Relaxed structures: amorphous Bi70Te30 oxide

A learned potential made each cell by melting and quenching, and DFT then relaxed it at 0 K.

A cell of the glass, with its volume free (Bi26O61Te11), relaxed in r2SCAN+rVV10:
98
Lattice="11.9182 0 0 0 11.9182 0 0 0 11.9182" pbc="T T T"
Bi 8.408 5.67 0.141
O 4.139 0.407 0.512
Bi 0.585 10.834 0.467
O 6.28 5.622 0.559
O 0.714 1.019 0.661
O 8.258 7.824 0.808
Bi 9.64 0.764 0.964
Te 6.05 0.026 1.24
Bi 2.667 1.754 1.216
O 4.193 9.135 1.242
O 6.602 1.87 1.295
Bi 5.891 7.633 1.44
O 4.251 3.937 1.453
O 11.579 8.566 1.485
O 8.064 11.398 1.57
O 10.909 5.734 1.651
O 10.861 11.202 1.884
Bi 2.375 8.416 2.097
Te 10.346 3.746 2.183
O 8.554 4.301 2.227
O 3.871 6.561 2.332
O 1.828 10.596 2.301
Te 2.885 4.963 2.517
Bi 9.774 9.39 2.557
Bi 6.111 3.383 2.896
O 9.753 1.92 2.974
O 4.399 2.098 3.224
O 1.635 6.151 3.733
O 10.918 4.255 3.898
Bi 11.385 6.455 3.944
O 6.248 7.551 4.013
O 4.873 11.65 3.985
O 2.988 8.984 4.147
O 2.239 0.928 4.244
O 3.785 4.58 4.155
O 11.326 9.182 4.165
O 9.084 7.496 4.376
Bi 7.544 0.186 4.475
Bi 1.592 10.633 4.481
O 9.41 10.788 4.47
Te 4.009 1.173 4.827
O 6.802 2.383 4.796
Bi 10.897 1.032 4.894
Te 7.532 6.676 5.05
Bi 5.008 9.682 5.082
Bi 3.441 6.511 5.309
O 8.932 1.1 5.8
Te 10.523 9.635 5.887
O 3.375 10.953 6.03
Bi 8.641 3.242 6.108
O 11.506 5.833 6.128
O 6.563 11.091 6.154
O 10.886 2.662 6.311
O 11.332 11.288 6.336
O 5.182 5.866 6.485
O 0.376 8.874 6.47
Bi 0.765 3.918 6.632
O 7.396 7.711 6.617
O 2.304 5.644 6.84
O 4.4 8.599 6.977
O 7.103 4.521 7.397
Te 5.277 4.177 7.477
Bi 0.522 7.081 7.674
Bi 2.96 9.931 7.966
O 8.757 2.641 8.192
Bi 5.861 7.517 8.255
Bi 6.678 11.408 8.282
O 11.874 4.701 8.443
O 1.425 2.44 8.622
Bi 9.415 5.768 8.731
O 5.944 2.461 8.848
O 10.629 7.472 8.767
O 6.953 9.388 8.808
O 4.564 10.983 8.813
O 8.955 11.538 8.924
O 4.793 5.116 9.043
Te 10.655 0.177 9.409
Te 2.859 1.501 9.42
O 3.709 8.297 9.617
Te 7.648 2.417 9.688
O 1.994 11.845 9.891
O 8.091 6.91 10.057
O 10.359 1.856 10.212
Bi 0.076 3.66 10.331
Te 2.553 6.753 10.285
O 7.467 4.128 10.45
O 10.248 4.982 10.548
Bi 8.074 8.996 10.757
O 2.798 2.574 11.021
Bi 4.389 10.05 11.084
O 10.542 11.193 11.095
Bi 5.019 4.349 11.258
O 1.119 5.529 11.299
O 6.04 8.607 11.305
O 1.64 8.05 11.35
O 6.321 11.411 11.355
O 3.868 6.199 11.498
Bi 11.476 7.037 11.833

A cell of the glass, with its volume free (Bi26O61Te11), relaxed in r2SCAN+rVV10:
98
Lattice="11.8812 0 0 0 11.8812 0 0 0 11.8812" pbc="T T T"
Bi 1.113 2.837 0.12
O 5.837 2.937 0.547
O 1.931 8.202 0.504
Bi 0.134 6.981 0.574
Te 9.248 4.076 0.679
O 7.682 5.262 0.678
O 3.707 10.293 0.96
O 4.547 5.236 1.226
Bi 8.483 10.473 1.194
Bi 4.041 1.094 1.316
O 6.893 0.041 1.411
O 11.24 2.574 1.413
O 7.344 8.165 1.501
O 1.97 1.529 1.638
O 1.809 5.872 1.669
Bi 3.59 7.184 1.676
Bi 1.528 9.951 1.711
O 9.37 0.547 1.756
O 8.248 3.11 2.074
O 11.744 8.492 2.17
Bi 6.007 4.079 2.299
O 9.674 6.476 2.383
O 4.376 2.642 2.824
Bi 11.406 1.073 2.944
Te 7.983 7.101 2.909
Te 7.935 1.104 2.953
Bi 1.686 4.299 3.204
O 3.792 0.119 3.302
O 2.525 9.097 3.349
O 8.047 11.125 3.626
O 8.908 8.558 3.733
Bi 11.046 7.773 4.042
O 9.528 1.634 4.081
O 0.116 5.43 4.11
O 0.102 2.781 4.15
Bi 10.215 4.086 4.354
O 3.209 5.256 4.467
O 11.545 9.924 4.453
Te 3.619 1.543 4.576
Bi 3.959 9.929 4.73
O 4.359 7.648 5.039
O 5.395 1.843 5.154
O 8.824 6.064 5.289
Bi 8.047 10.018 5.436
O 0.319 0.422 5.469
Te 2.748 6.818 5.49
O 3.589 0.095 5.861
Bi 5.64 4.065 5.874
O 2.431 9.395 6.187
Te 11.65 10.672 6.162
O 9.751 11.101 6.196
O 10.329 3.449 6.393
O 10.005 8.304 6.451
O 7.125 11.694 6.593
Bi 8.969 1.459 6.739
Bi 0.496 2.457 6.685
O 3.865 3.361 6.758
O 7.101 2.857 6.923
Te 8.994 6.84 6.996
O 7.349 7.828 7.127
O 3.344 6.236 7.168
Bi 5.328 0.572 7.389
O 4.723 10.173 7.476
O 6.143 5.197 7.658
O 0.834 4.577 7.786
O 11.046 1.272 7.896
Te 3.035 9.541 8.086
O 1.967 11.066 8.341
O 2.081 2.223 8.432
Bi 2.864 4.306 8.372
Bi 5.768 7.213 8.511
Bi 7.641 3.984 8.758
O 8.517 1.411 8.972
Bi 7.798 10.367 9.074
O 10.582 10.74 9.242
Te 11.269 5.068 9.308
O 9.447 8.191 9.308
Te 11.153 8.994 9.497
O 6.115 11.72 9.454
O 6.049 2.957 9.669
Bi 2.739 0.769 9.77
O 6.936 6.009 9.881
Bi 10.547 1.124 9.964
O 6.681 8.737 9.952
O 11.415 3.348 10.058
O 3.669 9.997 10.114
O 0.729 5.936 10.27
O 9.821 5.553 10.764
O 0.926 0.978 10.863
Bi 7.094 1.27 10.901
O 8.396 11.13 10.995
Bi 4.824 4.241 11.079
O 3.374 2.66 11.172
O 8.75 2.916 11.172
Bi 8.235 7.095 11.155
O 11.19 8.893 11.362
Te 4.91 9.649 11.474
O 4.611 7.788 11.659

A cell of the glass, with its volume free (Bi26O61Te11), relaxed in r2SCAN+rVV10:
98
Lattice="11.9598 0 0 0 11.9598 0 0 0 11.9598" pbc="T T T"
O 10.88 0.432 0.15
O 11.534 5.691 0.58
Bi 1.906 0.331 0.65
Bi 0.211 7.81 0.714
O 10.332 8.858 0.708
O 9.47 3.31 0.805
O 6.161 5.283 0.808
Bi 8.191 9.09 0.931
Te 7.986 5.763 1.347
Bi 4.468 10.152 1.485
O 4.836 7.837 1.55
Bi 11.376 3.786 1.67
O 1.859 9.594 1.681
O 8.951 11.394 1.768
Te 10.81 11.56 1.838
O 3.666 0.346 1.911
Bi 5.535 3.58 2.439
O 7.905 7.341 2.412
O 6.383 10.508 2.485
O 0.247 7.801 2.818
O 10.854 1.155 2.907
O 7.374 4.736 2.926
O 10.146 5.107 2.999
O 4.46 5.141 3.344
O 1.178 4.522 3.514
Te 1.814 9.026 3.49
Bi 4.854 7.215 3.603
O 2.721 7.353 3.616
O 3.666 9.888 3.628
O 3.49 2.717 3.735
Bi 7.595 11.704 3.682
Bi 3.798 0.366 4.147
O 6.51 2.647 4.161
Bi 8.826 3.333 4.155
O 8.77 9.905 4.243
Bi 11.413 6.072 4.39
O 1.742 0.036 4.532
Te 2.626 4.141 4.642
Te 7.974 8.305 4.937
Bi 11.602 1.459 5.177
O 9.592 7.356 5.26
O 6.346 11.153 5.394
O 10.876 4.17 5.472
O 9.403 1.487 5.601
O 1.728 2.932 5.833
O 8.048 4.153 5.948
O 11.527 11.405 5.973
Bi 5.979 3.772 6.077
O 5.393 6.293 6.066
Bi 1.627 10.845 6.443
O 3.687 11.913 6.464
O 7.818 8.819 6.716
O 5.759 1.635 6.754
Bi 9.506 10.936 6.889
O 11.777 6.744 7.091
Te 5.919 11.754 7.139
O 2.961 7.271 7.198
Bi 0.126 4.245 7.29
Te 4.825 7.472 7.411
O 11.28 2.185 7.51
Bi 3.262 1.785 7.705
Bi 9.025 2.664 7.722
Bi 9.716 7.058 7.698
O 7.692 0.018 7.928
O 1.536 0.446 7.921
O 10.205 9.133 7.948
O 6.833 3.887 8.207
O 10.123 4.583 8.26
Bi 1.236 7.245 8.727
O 0.925 9.422 8.747
O 10.454 11.575 8.791
O 5.166 6.462 8.94
O 1.754 2.89 9.144
O 4.417 0.686 9.161
Bi 11.842 1.174 9.423
O 10.837 7.187 9.73
O 0.615 5.106 9.816
O 9.845 2.312 9.894
Te 6.261 4.32 9.931
Bi 10.855 9.71 9.914
Te 2.544 10.247 9.913
O 4.57 3.516 9.961
Te 6.811 10.294 9.955
Bi 10.564 5.104 10.533
O 8.515 9.814 10.57
O 2.652 8.583 10.747
O 1.025 11.071 10.746
O 6.993 2.785 10.784
Te 1.865 3.783 10.795
Bi 4.89 1.388 11.049
O 6.685 11.85 10.953
O 5.837 9.306 11.278
O 3.452 11.309 11.437
O 0.209 3.159 11.467
Bi 8.851 1.631 11.613
O 2.666 2.064 11.567
Bi 5.329 7.13 11.556
O 7.506 7.211 11.77
